Relaxed point defects in Ga2SiTe (I-42d)

Each is one defect in a periodic cell, named by the atoms that it adds and removes. Nearby atoms may have rearranged, and its site needn't be the most stable one. Unless it was free, the lattice is the bulk crystal's, which may come from another functional.

Ga in place of one Te atom (Ga25Si12Te11, charge +2, atomic moments summing to 0.5 μB), relaxed in r2SCAN+rVV10:
48
Lattice="2.9412 -8.8236 -5.8929 2.9412 8.8236 -5.8929 8.8236 -2.9412 5.8929" pbc="T T T"
Si 5.846 -2.932 -8.865
Ga 7.41 -1.789 -7.483
Ga 4.425 -4.14 -7.369
Ga 4.457 1.765 -7.437
Te 5.91 -5.864 -5.896
Si 3.006 -2.881 -5.922
Si 8.778 -2.893 -5.856
Si 2.963 2.875 -5.863
Si 8.778 2.882 -5.919
Te 5.884 5.867 -5.885
Ga 5.698 0.069 -5.836
Ga 4.139 -7.33 -4.463
Ga 13.529 -4.407 -4.484
Ga 10.061 -1.437 -4.458
Ga 7.635 -4.398 -4.385
Ga 4.216 -1.466 -4.37
Ga 4.141 4.4 -4.43
Ga 7.688 1.475 -4.345
Te 5.879 -8.796 -2.958
Si 2.963 -5.856 -2.987
Te 11.786 -2.922 -2.97
Te 5.858 2.904 -2.961
Te 11.755 2.916 -2.962
Si 8.85 -5.863 -2.941
Te 5.882 -2.964 -2.907
Si 8.811 -0.085 -2.94
Si 2.954 -0.005 -2.948
Si 8.79 5.901 -2.949
Ga 10.318 -10.589 -1.498
Ga 7.376 -7.058 -1.477
Ga 4.382 -4.713 -1.457
Ga 10.323 -4.665 -1.478
Ga 1.489 -1.235 -1.476
Ga 10.295 1.169 -1.504
Ga 7.312 4.723 -1.503
Ga 7.353 -1.234 -1.422
Ga 4.398 1.175 -1.446
Te 8.862 -8.809 -0.024
Te 8.795 -2.989 0.031
Si 0.033 0.011 -0.035
Si 5.896 0.013 -0.004
Te 8.804 2.944 -0.025
Ga 10.605 -7.302 1.446
Ga 7.009 -4.454 1.515
Ga 4.704 -1.457 1.456
Ga 10.551 -1.505 1.495
Ga 7.064 1.478 1.479
Te 8.834 0.004 2.937

Ga in place of one Te atom (Ga25Si12Te11, charge -2, atomic moments summing to 0.6 μB), relaxed in r2SCAN+rVV10:
48
Lattice="2.9412 -8.8236 -5.8929 2.9412 8.8236 -5.8929 8.8236 -2.9412 5.8929" pbc="T T T"
Si 5.88 -0.001 -11.772
Si 5.89 -2.936 -8.833
Te 8.812 -0.006 -8.847
Si 5.853 2.945 -8.819
Ga 4.385 -4.095 -7.368
Ga 7.157 -1.609 -7.282
Ga 4.609 1.575 -7.279
Te 5.874 -5.894 -5.915
Si 2.955 -2.899 -5.868
Si 8.736 -2.888 -5.933
Te 11.757 -0.009 -5.89
Si 3.032 2.882 -5.925
Te 5.883 5.873 -5.886
Ga 5.877 0.002 -5.83
Si 8.81 2.902 -5.848
Ga 4.284 -1.343 -4.588
Ga 7.492 1.316 -4.591
Ga 4.107 -7.333 -4.402
Ga 7.635 -4.392 -4.425
Ga 13.505 -4.425 -4.415
Ga 9.958 -1.491 -4.416
Ga 4.11 4.385 -4.406
Si 8.816 -5.886 -2.964
Te 5.858 -2.945 -2.965
Te 11.757 -2.937 -2.965
Si 2.959 -0.077 -2.998
Si 8.812 0.052 -2.999
Te 5.899 2.934 -2.975
Te 11.762 2.939 -2.949
Ga 10.29 -10.589 -1.466
Ga 7.337 -7.049 -1.473
Ga 4.452 -4.737 -1.477
Ga 10.313 -4.722 -1.494
Ga 1.474 -1.163 -1.47
Ga 7.368 -1.174 -1.529
Ga 10.334 1.103 -1.494
Ga 4.396 1.163 -1.529
Ga 7.282 4.737 -1.497
Te 8.826 -2.943 -0.019
Si 5.886 0.002 -0.048
Te 8.813 2.933 -0.037
Ga 10.613 -7.337 1.46
Ga 7.044 -4.415 1.459
Ga 10.628 -1.488 1.463
Ga 4.709 -1.447 1.457
Ga 7.048 1.466 1.451
Si 5.872 -2.933 2.941
Te 8.823 -0.013 2.923

Te in place of one Si atom (Ga64Si31Te33, charge +2), relaxed in r2SCAN+rVV10:
128
Lattice="11.7648 11.7648 0 -11.7648 11.7648 0 0 11.7648 11.7859" pbc="T T T"
Si 0.003 5.909 0
Te -2.93 8.817 0.004
Si -5.855 11.766 0
Si 0.003 11.768 0
Te 2.948 14.701 0.001
Te 8.813 14.731 0.03
Si -0.003 17.617 0.001
Si 5.882 17.647 0.003
Te 2.959 20.548 0.022
Te -0.003 23.513 0.001
Ga -1.167 4.456 1.475
Ga -4.696 7.352 1.465
Ga 1.194 7.367 1.473
Ga -7.019 10.29 1.459
Ga -1.169 10.297 1.469
Ga 4.691 10.292 1.477
Ga -4.689 13.239 1.481
Ga 1.179 13.236 1.47
Ga 7.013 13.241 1.46
Ga -7.033 16.197 1.495
Ga -1.189 16.163 1.477
Ga 4.699 16.177 1.465
Ga -4.722 19.1 1.499
Ga 1.165 19.075 1.475
Ga -10.384 13.414 1.653
Ga -1.39 21.881 1.662
Te 2.941 5.878 2.942
Si 0.008 8.827 2.941
Si 5.876 8.828 2.947
Te -2.938 11.756 2.944
Te 2.936 11.762 2.947
Si -5.867 14.708 2.949
Si 0.004 14.704 2.942
Te 2.938 17.644 2.947
Si 5.891 20.577 2.947
Te 8.776 11.789 2.974
Si 5.878 14.72 2.952
Si 11.721 14.753 2.992
Te -2.94 17.645 2.95
Te 8.816 17.64 2.951
Si 0.041 20.54 2.993
Te 2.975 23.501 2.967
Ga -1.46 7.644 4.408
Ga -4.405 10 4.406
Ga 1.482 9.99 4.409
Ga -7.324 13.547 4.443
Ga -1.474 13.531 4.406
Ga 4.407 13.524 4.413
Ga -10.278 15.905 4.436
Ga -4.408 15.888 4.421
Ga 1.466 15.88 4.411
Ga 7.354 15.88 4.422
Ga -7.347 19.403 4.422
Ga 4.412 19.412 4.421
Ga -4.437 21.739 4.447
Ga -1.48 19.386 4.452
Ga 1.465 21.778 4.457
Ga -1.465 25.279 4.466
Si -2.942 8.818 5.877
Si 2.945 8.825 5.887
Te -5.875 11.754 5.884
Te 0.01 11.757 5.877
Si -8.822 14.71 5.896
Si -2.94 14.707 5.885
Si 2.941 14.718 5.883
Si 8.815 14.714 5.905
Te -11.76 17.643 5.895
Te -5.87 17.643 5.893
Te 0.014 17.639 5.898
Te 5.889 17.644 5.89
Si -2.944 20.59 5.907
Si 2.948 20.592 5.9
Te -5.871 23.536 5.892
Te 0.006 23.524 5.911
Ga -1.75 10.297 7.324
Ga -4.138 13.243 7.338
Ga 1.752 13.233 7.323
Ga -1.783 16.202 7.342
Ga -9.974 19.092 7.339
Ga -7.615 22.047 7.346
Ga -7.634 16.176 7.362
Ga 4.12 16.181 7.36
Ga -4.123 19.117 7.369
Ga 1.762 19.129 7.371
Ga 7.648 19.121 7.356
Ga -1.767 22.053 7.385
Ga 4.121 22.068 7.369
Ga -4.114 25 7.377
Ga 1.772 25.012 7.374
Ga -1.753 27.94 7.373
Si 2.996 11.813 8.791
Te 0.027 14.739 8.815
Te 5.879 14.709 8.835
Si 8.817 17.646 8.831
Si -2.934 17.658 8.842
Si 2.959 17.66 8.831
Te 11.742 20.54 8.815
Te -5.884 20.585 8.847
Te 0.002 20.587 8.843
Te 5.881 20.582 8.832
Si -2.933 23.535 8.846
Si 2.943 23.533 8.838
Si 8.782 23.487 8.794
Te -0.005 26.462 8.839
Te 5.883 26.459 8.835
Si 2.946 29.4 8.836
Ga -1.643 13.146 10.131
Ga -10.114 22.149 10.123
Ga -4.429 16.485 10.288
Ga 1.482 16.514 10.321
Ga -7.335 18.799 10.29
Ga -1.469 18.835 10.309
Ga 4.416 18.831 10.317
Ga -4.393 22.341 10.313
Ga 1.474 22.357 10.314
Ga 7.311 22.359 10.307
Ga -7.306 24.697 10.309
Ga -1.465 24.703 10.318
Ga 4.401 24.715 10.305
Ga -4.406 28.23 10.318
Ga 1.477 28.219 10.307
Ga -1.472 30.543 10.323
Te 2.985 14.718 11.756
Si 5.884 17.652 11.78
Te 2.952 20.587 11.781
Te 8.798 20.565 11.764
Si 5.852 23.53 11.783
Te -2.936 26.463 11.783

Si in place of one Te atom (Ga64Si33Te31, charge -2), relaxed in r2SCAN+rVV10:
128
Lattice="11.7648 11.7648 0 -11.7648 11.7648 0 0 11.7648 11.7859" pbc="T T T"
Si -0.006 5.872 0.007
Te -8.817 8.818 0.003
Te -8.818 14.694 0.009
Te 8.829 14.697 0.003
Si -5.884 17.642 0.003
Si 0.002 17.659 0.004
Te -2.932 20.581 0.001
Si -0.003 23.531 0.033
Ga -1.159 4.393 1.498
Ga 1.183 7.345 1.472
Ga -4.71 7.356 1.475
Ga -7.074 10.326 1.486
Ga -1.169 10.298 1.453
Ga 4.711 10.285 1.469
Ga -10.59 13.241 1.522
Ga -4.71 13.24 1.469
Ga 1.166 13.229 1.453
Ga 7.073 13.208 1.484
Ga -7.058 16.173 1.479
Ga -1.183 16.181 1.466
Ga 4.705 16.172 1.471
Ga -4.703 19.114 1.475
Ga 1.152 19.144 1.498
Ga -1.176 22.053 1.518
Si -0.003 8.821 2.939
Te -2.944 11.753 2.943
Te 2.931 11.756 2.939
Si 0.003 14.706 2.938
Si 5.888 14.697 2.942
Te 2.931 17.635 2.942
Te 8.814 17.639 2.948
Si 5.867 20.592 2.944
Si -5.887 14.697 2.956
Te -8.83 17.635 2.953
Te -2.945 17.639 2.95
Si -5.873 20.588 2.952
Si 0.048 20.629 3.003
Te -2.931 23.539 2.965
Te 2.914 23.502 2.974
Si -0.049 26.438 3.001
Ga -1.464 7.632 4.423
Ga -4.426 9.996 4.423
Ga 1.472 9.986 4.415
Ga -7.391 13.53 4.412
Ga -1.473 13.528 4.415
Ga 4.419 13.517 4.424
Ga -10.283 15.828 4.423
Ga 7.372 15.848 4.428
Ga -4.417 15.882 4.418
Ga 1.459 15.884 4.425
Ga -7.344 19.401 4.421
Ga 4.372 19.435 4.427
Ga -1.481 19.455 4.42
Ga -4.378 21.757 4.407
Ga 1.279 21.95 4.61
Ga -1.283 25.107 4.605
Si -2.885 26.437 5.844
Te 0.007 11.754 5.891
Si -2.945 14.707 5.895
Si 2.939 14.707 5.89
Te -5.868 17.643 5.906
Te 5.884 17.641 5.877
Te 0.005 17.655 5.894
Si -8.821 20.586 5.895
Si 2.872 20.625 5.855
Si 8.816 20.58 5.888
Si -2.904 20.657 5.928
Te -5.863 23.524 5.891
Si 0.01 23.541 5.891
Te 5.876 23.519 5.894
Si 2.904 26.411 5.938
Te 0.004 29.392 5.891
Ga -1.569 22.25 7.172
Ga 1.587 24.807 7.182
Ga -1.771 10.287 7.365
Ga -4.125 13.227 7.359
Ga 1.77 13.235 7.369
Ga -7.67 16.153 7.352
Ga -1.756 16.184 7.36
Ga 4.125 16.178 7.366
Ga -10.008 19.107 7.356
Ga 7.639 19.106 7.364
Ga -4.079 19.151 7.353
Ga 1.772 19.152 7.38
Ga 4.074 22.043 7.365
Ga -7.638 22.066 7.361
Ga -4.066 25.01 7.361
Ga -1.771 27.902 7.372
Si -2.939 11.764 8.842
Te -0.005 14.693 8.844
Si 2.941 17.648 8.833
Si -2.927 17.658 8.839
Te -5.886 20.581 8.835
Te -0.019 20.604 8.817
Te 5.876 20.577 8.835
Te 11.76 20.583 8.842
Si -8.82 23.526 8.847
Si -2.898 23.478 8.779
Si 2.913 23.573 8.786
Te 0.019 26.448 8.81
Te -5.882 26.458 8.831
Te 5.88 26.465 8.839
Si -2.938 29.4 8.83
Si 2.936 29.403 8.836
Ga -1.466 12.925 10.327
Ga -4.403 16.47 10.307
Ga 1.479 16.468 10.318
Ga -7.36 18.821 10.304
Ga -1.438 18.836 10.299
Ga 4.413 18.813 10.313
Ga 1.48 22.35 10.267
Ga 7.349 22.342 10.314
Ga -10.3 22.359 10.332
Ga -4.387 22.371 10.283
Ga -7.346 24.708 10.315
Ga -1.474 24.701 10.26
Ga 4.393 24.683 10.287
Ga -4.413 28.227 10.312
Ga 1.442 28.219 10.295
Ga -1.48 30.578 10.312
Si -5.886 17.647 11.78
Te -2.935 20.579 11.781
Te 2.948 20.579 11.784
Si -5.873 23.523 11.777
Si -0.003 23.528 11.75
Si 5.871 23.531 11.778
Te -2.931 26.458 11.78
Te 2.945 26.465 11.781

Ga in place of one Si atom (Ga65Si31Te32, charge -1), relaxed in r2SCAN+rVV10:
128
Lattice="11.7648 11.7648 0 -11.7648 11.7648 0 0 11.7648 11.7859" pbc="T T T"
Si -5.885 5.887 0
Si 5.881 5.885 0
Te -2.938 8.819 -0.001
Te 2.952 8.818 0.002
Si -5.899 11.766 0.001
Si -0.002 11.768 -0.001
Si 5.893 11.77 0.001
Te -8.808 14.711 0.01
Te -2.938 14.703 0.001
Te 2.95 14.705 -0.001
Si -0.005 17.663 -0.001
Te -2.945 20.578 0.005
Ga -1.171 4.399 1.474
Ga -4.708 7.352 1.478
Ga 1.175 7.35 1.471
Ga -7.073 10.294 1.477
Ga -1.178 10.296 1.473
Ga 4.718 10.298 1.474
Ga -10.596 13.231 1.48
Ga -4.717 13.237 1.472
Ga 1.178 13.24 1.473
Ga 7.08 13.238 1.475
Ga -7.058 16.174 1.454
Ga -1.176 16.188 1.471
Ga 4.712 16.182 1.477
Ga -4.707 19.127 1.455
Ga 1.175 19.137 1.476
Ga -1.158 22.068 1.47
Te 2.94 5.876 2.944
Si -5.883 8.826 2.944
Si 0.003 8.825 2.945
Te -2.951 11.76 2.944
Te 2.938 11.761 2.945
Si -5.886 14.713 2.946
Si 0 14.712 2.945
Si 5.89 14.704 2.941
Te 2.935 17.641 2.947
Te 8.821 17.641 2.945
Te -2.95 17.651 2.945
Si -5.871 20.59 2.948
Si -11.741 14.72 2.961
Si -0.015 20.584 2.961
Te -2.945 23.521 2.958
Te 2.948 23.529 2.967
Ga -1.474 7.648 4.42
Ga -4.417 9.994 4.419
Ga 1.471 9.997 4.421
Ga -7.355 13.523 4.42
Ga -1.472 13.53 4.421
Ga 4.418 13.532 4.42
Ga -10.301 15.891 4.437
Ga -4.411 15.884 4.414
Ga 1.474 15.878 4.421
Ga 7.356 15.877 4.418
Ga -7.353 19.415 4.415
Ga -1.462 19.404 4.435
Ga 4.412 19.41 4.421
Ga -4.403 21.779 4.413
Ga 1.47 21.756 4.415
Ga -1.465 25.299 4.411
Si -2.945 8.829 5.892
Si 2.941 8.825 5.895
Te 0.004 11.761 5.89
Si -8.82 14.713 5.896
Si -2.944 14.717 5.892
Si 2.94 14.703 5.893
Si 8.828 14.708 5.89
Te -5.876 17.647 5.896
Te 0.01 17.635 5.902
Te 5.889 17.639 5.892
Te -11.761 17.653 5.9
Si -2.947 20.593 5.891
Si 2.936 20.588 5.895
Te -5.866 23.528 5.886
Te 0.009 23.526 5.897
Te 5.879 23.521 5.886
Ga -4.129 13.235 7.347
Ga -1.774 10.3 7.37
Ga 1.769 13.235 7.373
Ga -7.646 16.181 7.375
Ga -1.752 16.176 7.371
Ga 4.116 16.177 7.367
Ga -10.013 19.127 7.37
Ga -4.116 19.126 7.372
Ga 1.769 19.115 7.368
Ga 7.647 19.12 7.365
Ga -7.639 22.075 7.352
Ga -1.764 22.061 7.365
Ga 4.117 22.056 7.367
Ga -4.116 25.007 7.363
Ga 1.767 25.004 7.366
Ga -1.768 27.947 7.364
Te -0.006 8.816 8.821
Si -2.954 11.787 8.82
Te -0.011 14.71 8.823
Te 5.875 14.697 8.839
Si -2.943 17.645 8.839
Si 2.941 17.645 8.844
Si -8.82 17.659 8.84
Si 8.826 17.651 8.841
Te -5.892 20.584 8.842
Te -0.004 20.581 8.844
Te 5.877 20.582 8.841
Si -8.818 23.514 8.828
Si -2.942 23.532 8.839
Si 2.947 23.533 8.841
Te -0.006 26.469 8.841
Te 5.883 26.471 8.844
Ga -1.469 12.925 10.304
Ga -4.405 16.473 10.332
Ga 1.472 16.454 10.31
Ga -7.359 18.823 10.33
Ga -1.471 18.813 10.314
Ga 4.414 18.816 10.309
Ga -10.305 22.364 10.313
Ga -4.419 22.357 10.315
Ga 1.474 22.351 10.315
Ga 7.369 22.354 10.31
Ga -7.373 24.701 10.311
Ga -1.473 24.705 10.312
Ga 4.42 24.703 10.315
Ga -4.416 28.237 10.307
Ga 1.469 28.245 10.314
Ga -1.474 30.602 10.307
Ga -0.003 11.777 11.784
Te -2.938 14.714 11.776
Si 0 17.641 11.784
Te -8.809 20.577 11.781
